Relaxed structures from a DFT study of As on Ga's site at the Ga core of the 90° Shockley partial in GaAs (F-43m)

They can include metastable forms and reference structures, such as a clean host or a free molecule. Learned potentials proposed many of the starting structures, and made any amorphous part.

Carriers that the clean core traps (288 As and 288 Ga atoms, charge +2), relaxed in r2SCAN:
576
Lattice="19.6274 -19.6999 0.0151 21.968 19.6999 -0.0305 0 0 16.0337" pbc="T T T"
As 20.434 -16.826 0.016
Ga 22.721 -15.992 0.02
As 15.679 -13.536 0.013
As 22.62 -13.537 0.012
Ga 17.999 -12.714 0.014
Ga 24.897 -12.673 0.004
As 10.979 -10.26 0.023
As 17.968 -10.254 0.007
Ga 20.287 -9.438 0.005
As 20.324 -6.978 0
Ga 22.641 -6.153 -0.003
Ga 29.504 -6.199 0.015
Ga 8.611 -6.114 0.019
As 29.563 -3.743 0.008
As 8.534 -3.644 0.024
Ga 3.818 -2.867 0.021
Ga 1.114 0.417 0.029
Ga 14.426 0.658 -0.004
As 35.446 2.822 0.004
As 7.62 2.894 -0.005
Ga 23.478 3.714 -0.013
Ga 37.757 3.707 -0.009
As 30.601 6.102 0.03
As 16.693 6.181 -0.007
As 23.584 6.167 -0.007
Ga 32.939 6.95 0.001
Ga 19.001 6.986 -0.01
Ga 25.916 6.98 -0.001
As 12.134 9.414 -0.015
As 19.018 9.431 -0.003
As 25.952 9.442 -0.002
Ga 14.43 10.208 0.021
Ga 21.32 10.262 -0.009
Ga 28.279 10.264 0.011
As 21.282 12.717 -0.011
As 28.259 12.733 -0.003
Ga 16.69 13.463 -0.012
Ga 23.587 13.542 -0.011
As 23.481 15.998 -0.019
Ga 18.852 16.796 -0.019
As 3.465 -0.416 0.095
Ga 8.006 0.437 0.09
Ga 30.588 3.617 0.083
As 14.405 12.644 0.065
Ga 31.874 -3.017 0.213
As 32.432 -0.628 0.724
As 34.725 -0.62 1.741
Ga 11.052 0.665 1.779
As 12.223 -3.609 1.885
As 28.792 -0.476 1.943
Ga 24.332 0.429 1.924
As 16.983 -16.819 2.014
Ga 19.286 -15.986 2.02
As 19.169 -13.535 2.015
As 26.038 -13.497 1.996
Ga 14.471 -12.753 2.018
Ga 21.471 -12.714 2.014
As 14.465 -10.27 2.012
As 21.437 -10.26 2.006
As 28.301 -10.244 1.989
Ga 30.612 -9.503 1.998
Ga 9.813 -9.407 2.032
Ga 16.8 -9.445 2.014
Ga 23.737 -9.431 2.006
As 30.606 -7.079 2.004
As 16.842 -6.974 2.015
As 23.768 -6.98 2
As 9.821 -6.914 2.023
Ga 19.179 -6.162 2.005
Ga 26.071 -6.171 1.997
Ga 12.17 -6.097 1.956
As 5.036 -3.666 2.032
As 19.307 -3.699 2.006
As 26.166 -3.715 1.991
Ga 35.108 -3.038 2.006
Ga 14.643 -2.88 1.961
Ga 21.647 -2.862 1.993
Ga 28.471 -2.932 2.008
As 15.08 -0.426 2.027
As 21.974 -0.413 1.974
Ga 17.452 0.424 1.988
Ga 39.276 0.429 1.974
As 4.238 2.874 2.01
As 17.695 2.872 1.989
As 24.636 2.874 1.98
As 10.891 3.051 1.954
Ga 34.156 3.568 2.009
Ga 20.019 3.703 1.988
Ga 27.011 3.67 1.992
Ga 6.482 3.768 1.983
Ga 13.203 3.79 2.02
As 27.087 6.138 1.997
As 34.101 6.069 1.996
As 13.253 6.213 1.993
As 20.122 6.155 1.995
Ga 29.436 6.938 2.04
Ga 8.686 7.032 1.953
Ga 15.563 6.976 2.006
Ga 22.436 6.99 1.996
As 15.574 9.411 2.02
As 22.472 9.446 1.998
As 29.46 9.425 2.016
Ga 17.868 10.235 2.003
Ga 24.789 10.272 1.999
As 17.831 12.682 2.003
As 24.766 12.734 1.996
Ga 20.117 13.52 1.994
Ga 27.085 13.57 2.003
As 20.008 15.973 1.984
Ga 22.288 16.813 1.983
As 21.965 19.27 1.99
Ga 32.891 -6.302 2.112
Ga 7.355 -2.79 2.064
Ga 4.668 0.431 2.075
As 31.709 2.77 2.136
As 32.856 -3.873 2.237
As 7.078 -0.328 2.215
Ga 31.036 0.396 2.451
As 11.742 -0.424 3.824
Ga 11.138 -2.843 3.947
As 38.08 -0.433 3.917
Ga 27.648 0.406 3.897
Ga 35.696 0.412 3.88
As 20.439 -16.826 4.022
Ga 22.725 -15.992 4.031
As 15.675 -13.548 4.017
As 22.614 -13.543 4.019
Ga 17.997 -12.724 4.017
Ga 24.899 -12.714 4.017
As 10.98 -10.271 4.029
As 17.971 -10.264 4.013
As 24.861 -10.271 4.009
Ga 27.153 -9.469 3.999
Ga 13.304 -9.407 4.01
Ga 20.288 -9.445 4.01
As 20.327 -6.986 4.004
As 27.156 -7.038 4.002
As 13.323 -6.916 3.993
Ga 29.466 -6.332 4.007
Ga 22.64 -6.156 4.002
Ga 15.676 -6.124 4.011
Ga 8.664 -6.032 4.036
As 29.461 -3.918 3.996
As 36.24 -3.77 4.029
As 22.761 -3.7 3.994
As 15.769 -3.647 4.015
As 8.672 -3.519 4.045
Ga 3.789 -2.877 4.024
Ga 18.154 -2.86 3.999
Ga 25.075 -2.874 3.991
As 3.459 -0.421 4.024
As 18.475 -0.41 4.033
As 25.348 -0.422 3.963
Ga 1.134 0.421 3.998
Ga 20.848 0.425 3.99
As 28.149 2.828 4.02
As 14.288 2.893 3.989
As 21.143 2.872 3.989
As 35.417 2.854 3.996
As 7.549 3.006 4.019
Ga 16.597 3.702 4.002
Ga 23.483 3.704 3.984
Ga 37.754 3.695 3.98
Ga 9.797 3.874 4.02
As 16.678 6.148 4.008
As 23.591 6.164 3.994
As 9.827 6.283 3.964
Ga 32.94 6.935 4.01
Ga 12.131 7.023 4.003
Ga 18.984 6.968 4
Ga 25.925 6.985 3.998
As 12.129 9.446 4.003
As 19.011 9.416 4.003
As 25.966 9.454 4
Ga 14.439 10.197 4.034
Ga 21.311 10.253 4.002
Ga 28.298 10.29 4.012
As 21.274 12.707 3.998
As 28.3 12.775 4.004
Ga 16.69 13.481 4.016
Ga 23.576 13.532 3.997
As 23.461 15.986 3.989
Ga 18.854 16.816 3.98
Ga 14.033 0.456 4.058
Ga 30.571 3.608 4.131
As 30.595 6.093 4.073
As 14.423 12.623 4.075
Ga 31.67 -3.044 4.24
Ga 8.06 0.623 4.334
As 31.156 -0.64 4.769
Ga 10.268 0.621 5.445
As 28.852 -0.623 5.756
As 34.782 -0.483 5.928
Ga 39.255 0.417 5.931
As 10.931 2.944 5.938
As 16.959 -16.829 6.019
Ga 19.269 -16 6.024
As 19.159 -13.545 6.024
As 26.033 -13.496 6.037
Ga 14.509 -12.711 6.022
Ga 21.463 -12.724 6.024
As 21.429 -10.269 6.017
As 14.485 -10.243 6.01
As 28.3 -10.238 6.008
Ga 30.607 -9.479 6.026
Ga 9.815 -9.409 6.034
Ga 16.814 -9.431 6.012
Ga 23.728 -9.442 6.011
As 30.604 -7.052 6.033
As 16.852 -6.967 6.001
As 23.754 -6.993 6.008
As 9.824 -6.916 6.036
Ga 19.186 -6.156 6.003
Ga 26.057 -6.199 6.007
Ga 12.169 -6.08 6.019
As 26.127 -3.754 6.004
As 4.995 -3.706 6.023
As 19.312 -3.698 5.992
As 12.222 -3.587 6.027
Ga 28.427 -3.027 5.981
Ga 21.649 -2.864 5.995
Ga 35.082 -2.946 6.017
Ga 7.294 -2.819 6.036
Ga 14.63 -2.797 6.045
As 21.969 -0.416 5.987
Ga 24.296 0.44 5.979
As 4.218 2.877 6.028
As 17.697 2.864 6.004
As 24.615 2.883 5.997
Ga 13.215 3.745 6
Ga 20.018 3.693 5.995
Ga 26.975 3.697 5.995
Ga 34.236 3.685 6.039
Ga 6.471 3.767 6.046
As 20.122 6.149 6.002
As 34.154 6.147 6.013
As 13.253 6.181 5.993
As 27.074 6.157 6.01
Ga 8.687 7.033 5.988
Ga 15.556 6.97 6.017
Ga 22.436 6.978 5.999
Ga 29.419 6.966 6.048
As 15.575 9.407 6.035
As 22.468 9.435 6.003
As 29.454 9.443 6.024
Ga 17.871 10.225 6.008
Ga 24.784 10.255 6.004
As 17.842 12.668 6.007
As 24.75 12.713 6
Ga 20.12 13.53 6.001
Ga 27.064 13.539 6.003
As 20.01 15.986 5.989
Ga 22.292 16.824 5.992
As 21.984 19.284 5.97
Ga 32.9 -6.29 6.089
As 6.741 -0.407 6.12
Ga 4.46 0.416 6.072
Ga 17.321 0.423 6.051
As 32.869 -3.857 6.17
As 14.924 -0.341 6.172
As 31.909 2.821 6.151
Ga 32.555 0.44 6.459
As 10.168 -0.399 7.703
Ga 10.805 -2.791 7.931
As 25.504 -0.419 7.92
Ga 27.9 0.419 7.888
Ga 35.937 0.388 7.884
As 20.424 -16.828 8.034
Ga 22.708 -15.993 8.039
As 15.68 -13.537 8.03
As 22.615 -13.538 8.031
Ga 18 -12.716 8.029
Ga 24.893 -12.673 8.027
As 10.98 -10.26 8.041
As 17.969 -10.255 8.021
As 24.873 -10.231 8.019
Ga 13.313 -9.429 8.019
Ga 20.287 -9.437 8.02
Ga 27.172 -9.421 8.01
As 13.355 -6.953 7.998
As 20.324 -6.978 8.012
As 27.198 -6.978 8.015
Ga 15.702 -6.151 8.009
Ga 22.64 -6.152 8.012
Ga 29.504 -6.198 8.031
Ga 8.591 -6.129 8.04
As 36.232 -3.794 8.004
As 8.499 -3.67 8.045
As 15.83 -3.691 7.996
As 22.763 -3.691 8.003
As 29.563 -3.742 8.024
Ga 3.807 -2.869 8.04
Ga 18.191 -2.873 8.001
Ga 25.083 -2.86 8.001
As 18.539 -0.428 7.985
As 38.236 -0.438 7.972
Ga 1.104 0.415 8.048
Ga 20.86 0.426 7.98
As 35.447 2.822 8.022
As 7.62 2.883 8.015
As 21.144 2.872 8.001
As 28.183 2.857 7.977
As 14.364 3.004 8.005
Ga 23.477 3.712 8.001
Ga 37.758 3.705 8.008
Ga 9.854 3.791 7.954
Ga 16.645 3.762 8.006
As 30.6 6.102 8.047
As 9.832 6.22 7.971
As 16.713 6.192 8.016
As 23.582 6.164 8.008
Ga 32.938 6.95 8.018
Ga 12.129 6.997 7.994
Ga 19.009 6.998 8.009
Ga 25.913 6.976 8.015
As 12.131 9.421 8.002
As 19.025 9.441 8.015
As 25.947 9.435 8.014
Ga 14.429 10.212 8.039
Ga 21.323 10.267 8.008
Ga 28.272 10.254 8.029
As 21.282 12.72 8.006
As 28.244 12.719 8.015
Ga 16.691 13.466 8.005
Ga 23.585 13.542 8.006
As 23.473 15.996 7.999
Ga 18.854 16.798 7.998
As 3.448 -0.419 8.112
Ga 7.881 0.404 8.109
Ga 30.587 3.617 8.099
As 14.406 12.647 8.082
Ga 31.875 -3.016 8.23
Ga 13.876 0.625 8.26
As 32.433 -0.627 8.741
Ga 11.643 0.624 9.329
As 34.727 -0.619 9.758
As 12.241 -3.574 9.876
Ga 24.34 0.43 9.933
As 10.968 2.942 9.924
As 16.982 -16.82 10.034
Ga 19.284 -15.987 10.04
As 19.167 -13.535 10.033
As 26.038 -13.503 10.013
Ga 14.471 -12.753 10.035
Ga 21.47 -12.714 10.032
As 14.466 -10.27 10.028
As 21.436 -10.259 10.024
As 28.299 -10.244 10.005
Ga 30.609 -9.499 10.014
Ga 9.817 -9.399 10.048
Ga 16.801 -9.446 10.026
Ga 23.735 -9.428 10.024
As 30.605 -7.075 10.021
As 16.844 -6.977 10.022
As 23.766 -6.977 10.017
As 9.829 -6.905 10.036
Ga 19.18 -6.162 10.018
Ga 26.069 -6.166 10.015
Ga 12.176 -6.062 9.965
As 19.311 -3.7 10.013
As 26.163 -3.711 10.008
Ga 35.108 -3.038 10.024
Ga 21.649 -2.86 10.005
Ga 28.469 -2.931 10.024
Ga 14.681 -2.82 9.977
As 28.788 -0.474 9.958
As 15.227 -0.409 10.015
As 21.989 -0.412 9.972
Ga 17.513 0.418 10.011
Ga 39.281 0.429 9.998
As 4.229 2.871 10.025
As 17.724 2.872 10.004
As 24.638 2.876 9.995
Ga 34.156 3.568 10.026
Ga 20.029 3.706 10.008
Ga 27.012 3.672 10.009
Ga 6.476 3.757 9.986
Ga 13.206 3.839 9.969
As 27.088 6.14 10.014
As 34.1 6.069 10.013
As 20.131 6.158 10.011
As 13.271 6.25 10.012
Ga 8.687 7.029 9.963
Ga 15.576 6.996 10.017
Ga 22.441 6.992 10.014
As 15.583 9.427 10.037
As 22.474 9.447 10.015
As 29.463 9.428 10.032
Ga 17.875 10.246 10.02
Ga 24.789 10.271 10.017
As 17.835 12.691 10.021
As 24.762 12.731 10.014
Ga 20.121 13.525 10.013
Ga 27.079 13.564 10.022
As 20.01 15.978 10.003
Ga 22.29 16.816 10.004
As 21.973 19.273 10.02
Ga 32.891 -6.301 10.129
As 5.024 -3.675 10.05
Ga 7.34 -2.802 10.09
Ga 4.638 0.425 10.103
Ga 29.437 6.94 10.057
As 7.02 -0.349 10.249
As 31.707 2.77 10.153
As 32.856 -3.871 10.254
Ga 31.033 0.396 10.467
As 11.776 -0.36 11.656
Ga 11.186 -2.757 11.933
As 38.08 -0.432 11.936
Ga 27.646 0.407 11.914
Ga 35.695 0.413 11.897
As 14.298 2.883 11.947
Ga 9.835 3.834 11.93
As 20.44 -16.826 12.044
Ga 22.726 -15.993 12.047
As 15.675 -13.547 12.035
As 22.615 -13.544 12.037
Ga 17.997 -12.723 12.034
Ga 24.9 -12.715 12.028
As 10.981 -10.268 12.045
As 17.97 -10.263 12.029
As 24.861 -10.271 12.025
Ga 27.152 -9.468 12.013
Ga 13.303 -9.4 12.024
Ga 20.287 -9.443 12.027
As 20.326 -6.985 12.021
As 27.155 -7.037 12.018
As 13.325 -6.908 12.001
Ga 29.465 -6.332 12.025
Ga 22.638 -6.153 12.019
Ga 15.685 -6.137 12.021
Ga 8.675 -6.014 12.045
As 29.459 -3.918 12.013
As 36.24 -3.769 12.048
As 15.791 -3.67 12.013
As 22.759 -3.697 12.011
Ga 3.793 -2.878 12.046
Ga 18.175 -2.868 12.016
Ga 25.074 -2.871 12.009
As 18.579 -0.426 12.024
As 25.345 -0.418 11.982
Ga 1.144 0.421 12.034
Ga 14.07 0.424 11.968
Ga 20.915 0.426 12.009
As 28.148 2.829 12.037
As 21.159 2.876 12.008
As 35.416 2.854 12.014
As 7.568 2.997 12.015
Ga 16.594 3.7 11.994
Ga 23.493 3.71 12.005
Ga 37.754 3.695 11.999
As 16.686 6.148 12.017
As 23.598 6.169 12.012
As 9.837 6.256 11.957
Ga 32.94 6.937 12.026
Ga 12.129 7.033 12.006
Ga 18.988 6.97 12.013
Ga 25.93 6.99 12.016
As 19.015 9.419 12.018
As 12.127 9.454 12.021
As 25.971 9.459 12.017
Ga 14.439 10.2 12.048
Ga 21.314 10.255 12.018
Ga 28.303 10.297 12.028
As 21.277 12.709 12.016
As 28.309 12.783 12.018
Ga 16.691 13.482 12.033
Ga 23.578 13.534 12.015
As 23.464 15.988 12.009
Ga 18.855 16.817 11.999
As 8.705 -3.502 12.05
As 3.474 -0.42 12.074
Ga 30.571 3.609 12.148
As 30.596 6.095 12.09
As 14.423 12.626 12.092
Ga 31.669 -3.044 12.257
Ga 8.056 0.609 12.323
As 31.153 -0.64 12.785
Ga 10.329 0.676 13.297
As 28.85 -0.623 13.774
As 34.779 -0.483 13.944
As 10.924 2.974 13.92
Ga 13.202 3.75 13.914
As 16.961 -16.827 14.037
Ga 19.272 -15.998 14.044
As 19.159 -13.543 14.042
As 26.039 -13.496 14.047
Ga 14.507 -12.709 14.038
Ga 21.464 -12.723 14.041
As 21.428 -10.268 14.034
As 14.484 -10.241 14.025
As 28.304 -10.247 14.018
Ga 30.607 -9.479 14.044
Ga 9.818 -9.404 14.049
Ga 16.815 -9.434 14.031
Ga 23.728 -9.441 14.027
As 16.854 -6.972 14.02
As 23.753 -6.992 14.025
As 9.83 -6.908 14.047
Ga 19.187 -6.161 14.024
Ga 26.057 -6.199 14.024
Ga 12.174 -6.071 14.025
As 26.125 -3.753 14.021
As 5.014 -3.697 14.04
As 19.319 -3.702 14.015
As 12.228 -3.574 14.026
Ga 28.425 -3.027 13.999
Ga 14.65 -2.877 14.047
Ga 21.657 -2.863 14.018
Ga 35.081 -2.946 14.034
Ga 7.326 -2.827 14.039
As 15.082 -0.426 14.012
As 21.987 -0.416 14.024
Ga 17.461 0.426 14.014
Ga 24.309 0.442 14.009
Ga 39.253 0.418 13.951
As 4.236 2.88 14.042
As 17.7 2.873 14.008
As 24.62 2.886 14.019
Ga 20.027 3.701 14.011
Ga 26.979 3.7 14.014
Ga 6.489 3.768 14.036
As 34.154 6.148 14.029
As 13.256 6.184 13.996
As 20.125 6.154 14.017
As 27.078 6.161 14.028
Ga 8.695 7.021 13.977
Ga 15.557 6.972 14.016
Ga 22.441 6.983 14.016
As 15.575 9.407 14.049
As 22.472 9.439 14.02
As 29.457 9.448 14.04
Ga 17.872 10.224 14.022
Ga 24.789 10.26 14.021
As 17.842 12.667 14.024
As 24.758 12.719 14.018
Ga 20.12 13.529 14.018
Ga 27.075 13.546 14.017
As 20.01 15.986 14.008
Ga 22.293 16.824 14.011
As 21.981 19.283 13.994
As 30.603 -7.052 14.052
Ga 32.899 -6.29 14.106
Ga 4.514 0.425 14.112
Ga 34.235 3.686 14.056
Ga 29.422 6.97 14.066
As 32.868 -3.858 14.187
As 6.822 -0.407 14.169
As 31.908 2.821 14.167
Ga 32.552 0.44 14.475
As 10.453 -0.334 15.717
As 25.507 -0.42 15.949
Ga 27.903 0.418 15.909
Ga 35.932 0.388 15.899
Ga 9.833 3.819 15.926
As 24.875 -10.232 16.033
Ga 13.312 -9.431 16.034
Ga 27.175 -9.428 16.021
As 13.351 -6.954 16.011
As 27.199 -6.983 16.029
Ga 15.702 -6.167 16.031
As 36.23 -3.797 16.02
As 15.835 -3.703 16.023
As 22.764 -3.693 16.026
Ga 18.198 -2.88 16.024
Ga 25.085 -2.861 16.021
Ga 10.859 -2.787 15.97
As 18.535 -0.432 16.021
As 38.229 -0.44 15.986
Ga 20.865 0.426 16.013
As 21.142 2.873 16.019
As 28.185 2.857 15.995
As 14.285 3.033 15.996
Ga 16.639 3.749 16.014
As 9.832 6.238 15.983
Ga 12.133 6.988 16.002
